Relaxed surfaces of PbSe (Fm-3m)

Miller indices refer to the conventional cell with roughly a = 6.1 Å. A slab's termination, or an adsorbate's site, needn't be the most stable one. Unless it was free, the lattice is the bulk crystal's, which may come from another functional.

A (310) slab (30 Pb and 30 Se atoms), relaxed in r2SCAN+rVV10:
60
Lattice="6.1396 0 0 0 19.4152 0 0 0 28.9814" pbc="T T F"
Se 3.07 3.904 7.333
Pb 0 3.982 7.407
Se 0 6.686 8.205
Pb 3.07 6.614 8.269
Se 0 16.467 8.297
Pb 3.07 16.544 8.415
Se 3.07 19.254 9.134
Se 3.07 9.704 9.204
Pb 0 19.154 9.195
Pb 0 9.673 9.292
Pb 3.07 2.87 9.977
Se 0 2.94 10.054
Pb 3.07 12.449 10.133
Se 0 12.526 10.196
Pb 0 15.457 11.002
Pb 0 5.781 11.058
Se 3.07 5.791 11.058
Se 3.07 15.568 11.114
Se 0 8.756 12
Pb 3.07 8.756 11.993
Se 0 18.463 12.011
Pb 3.07 18.492 12.047
Se 3.07 11.721 12.889
Pb 0 11.738 12.978
Pb 0 1.95 13.081
Se 3.07 1.963 13.118
Se 0 4.864 14.023
Pb 3.07 4.865 14.028
Se 0 14.565 14.041
Pb 3.07 14.604 14.014
Se 3.07 7.762 14.94
Pb 0 7.723 14.968
Pb 0 17.463 14.954
Se 3.07 17.463 14.959
Se 0 0.949 15.864
Pb 3.07 0.962 15.9
Pb 3.07 10.59 16.003
Se 0 10.606 16.093
Pb 0 3.836 16.935
Se 3.07 3.864 16.97
Pb 0 13.571 16.989
Se 3.07 13.572 16.981
Se 0 6.76 17.868
Se 0 16.537 17.923
Pb 3.07 16.547 17.924
Pb 3.07 6.87 17.979
Se 3.07 9.802 18.786
Pb 0 9.879 18.848
Se 3.07 19.387 18.928
Pb 0 0.042 19.004
Pb 3.07 12.654 19.69
Se 0 3.073 19.848
Pb 3.07 3.173 19.786
Se 0 12.624 19.777
Pb 0 5.784 20.566
Se 3.07 5.86 20.685
Pb 0 15.713 20.713
Se 3.07 15.642 20.776
Pb 3.07 18.345 21.575
Se 0 18.424 21.648

A (511) slab (26 Pb and 26 Se atoms), relaxed in r2SCAN+rVV10:
52
Lattice="8.6827 0 0 -2.1707 11.2792 0 0 0 29.7804" pbc="T T F"
Pb 0.02 0.265 7.456
Se 6.579 2.037 7.891
Se 2.089 2.062 7.871
Pb 0.002 4.024 8.507
Pb 4.386 4.163 8.564
Se 2.217 6.22 9.04
Se 6.46 6.231 9.036
Pb 0.074 8.219 9.669
Pb 4.319 8.21 9.67
Se 6.535 10.429 10.104
Se 2.149 10.381 10.172
Pb 6.465 1.148 10.654
Pb 2.23 1.163 10.674
Se -0.007 3.34 11.332
Se 4.354 3.337 11.308
Pb 2.166 5.411 11.89
Pb 6.529 5.427 11.884
Se -0.002 7.552 12.462
Se 4.348 7.572 12.475
Pb 2.168 9.683 13.058
Pb 6.525 9.685 13.171
Se 2.167 0.466 13.734
Se 6.513 0.442 13.783
Pb 0.01 2.52 14.292
Pb 4.332 2.529 14.321
Se 2.171 4.595 14.89
Se 6.512 4.595 14.89
Pb 0.009 6.661 15.459
Pb 4.331 6.671 15.488
Se 2.174 8.725 16.046
Se 6.511 8.748 15.997
Pb 4.329 10.785 16.609
Pb 0.003 10.787 16.723
Se -0.006 1.619 17.305
Se 4.343 1.638 17.318
Pb 2.176 3.78 17.89
Pb 6.495 3.763 17.896
Se 4.348 5.85 18.448
Se -0.013 5.853 18.472
Pb 2.111 8.027 19.106
Pb 6.559 8.043 19.127
Se 0.022 10.088 19.608
Se 4.318 10.041 19.676
Pb 0.023 0.98 20.11
Pb 4.267 0.972 20.112
Se 2.124 2.97 20.74
Se 6.564 2.959 20.744
Pb -0.045 5.028 21.217
Pb 4.339 5.166 21.273
Se 2.253 7.129 21.909
Se 6.445 7.154 21.89
Pb 4.321 8.925 22.325

A (310) slab (15 Pb and 15 Se atoms), relaxed in r2SCAN+rVV10:
30
Lattice="6.1396 0 0 0 9.7076 0 0 0 28.0106" pbc="T T F"
Se 3.07 3.904 7.334
Pb 0 3.96 7.43
Se 0 6.663 8.212
Pb 3.07 6.604 8.275
Pb 0 9.603 9.243
Se 3.07 9.702 9.175
Pb 3.07 2.808 10.013
Se 0 2.868 10.109
Pb 0 5.822 11.074
Se 3.07 5.866 11.075
Se 0 8.777 11.981
Pb 3.07 8.815 11.991
Pb 0 1.994 13.058
Se 3.07 1.974 13.084
Se 0 4.854 14.005
Pb 3.07 4.854 14.005
Se 3.07 7.734 14.926
Pb 0 7.713 14.952
Se 0 0.931 16.03
Pb 3.07 0.893 16.02
Se 3.07 3.842 16.936
Pb 0 3.885 16.936
Se 0 6.839 17.902
Pb 3.07 6.9 17.998
Se 3.07 0.006 18.836
Pb 0 0.104 18.768
Pb 3.07 3.104 19.736
Se 0 3.044 19.798
Pb 0 5.748 20.581
Se 3.07 5.804 20.676

A (531) slab (30 Pb and 30 Se atoms), relaxed in r2SCAN+rVV10:
60
Lattice="7.5195 0 0 2.5065 14.8286 0 0 0 29.9868" pbc="T T F"
Se 2.547 9.787 7.305
Pb 7.72 11.263 7.824
Pb 6.141 4.052 8.028
Se 3.894 5.65 8.28
Se 5.027 13.161 8.33
Pb 1.477 7.625 8.731
Pb 2.68 14.675 8.88
Se 5.03 1.791 9.298
Se 6.422 9.165 9.255
Pb 3.903 10.819 9.596
Pb 2.625 3.485 9.792
Se 8.8 12.547 10.205
Se 7.459 5.054 10.337
Pb 6.226 14.15 10.713
Pb 5.022 6.774 10.756
Se 1.179 0.981 11.283
Se 2.47 8.425 11.314
Pb 6.251 2.71 11.831
Pb 7.51 10.111 11.876
Se 3.693 4.436 12.262
Se 5.073 11.91 12.469
Pb 1.252 6.171 12.925
Pb 2.538 13.548 12.986
Se 6.289 7.893 13.446
Se 5.038 0.415 13.539
Pb 2.526 2.108 13.997
Pb 3.778 9.563 13.952
Se 7.527 3.811 14.516
Se 8.782 11.222 14.527
Pb 6.267 12.922 14.944
Pb 5.012 5.507 15.043
Se 2.497 7.208 15.46
Se 3.752 14.619 15.47
Pb 6.247 1.493 15.99
Pb 7.501 8.867 16.035
Se 3.735 3.186 16.448
Se 4.99 10.537 16.541
Pb 1.222 4.881 17.001
Pb 2.508 12.259 17.062
Se 6.206 6.52 17.518
Se 7.586 13.994 17.725
Pb 3.769 8.319 18.111
Pb 2.522 0.891 18.156
Se 7.594 2.62 18.704
Se 8.809 10.005 18.673
Pb 6.258 11.656 19.231
Pb 5.054 4.28 19.274
Se 3.821 13.376 19.65
Se 2.479 5.883 19.782
Pb 6.147 0.117 20.195
Pb 7.376 7.61 20.391
Se 3.743 1.811 20.689
Se 4.857 9.265 20.732
Pb 1.079 3.755 21.107
Pb 2.283 10.805 21.256
Se 6.252 5.269 21.657
Se 7.385 12.779 21.707
Pb 5.138 14.378 21.959
Pb 3.559 7.167 22.162
Se 8.732 8.643 22.681
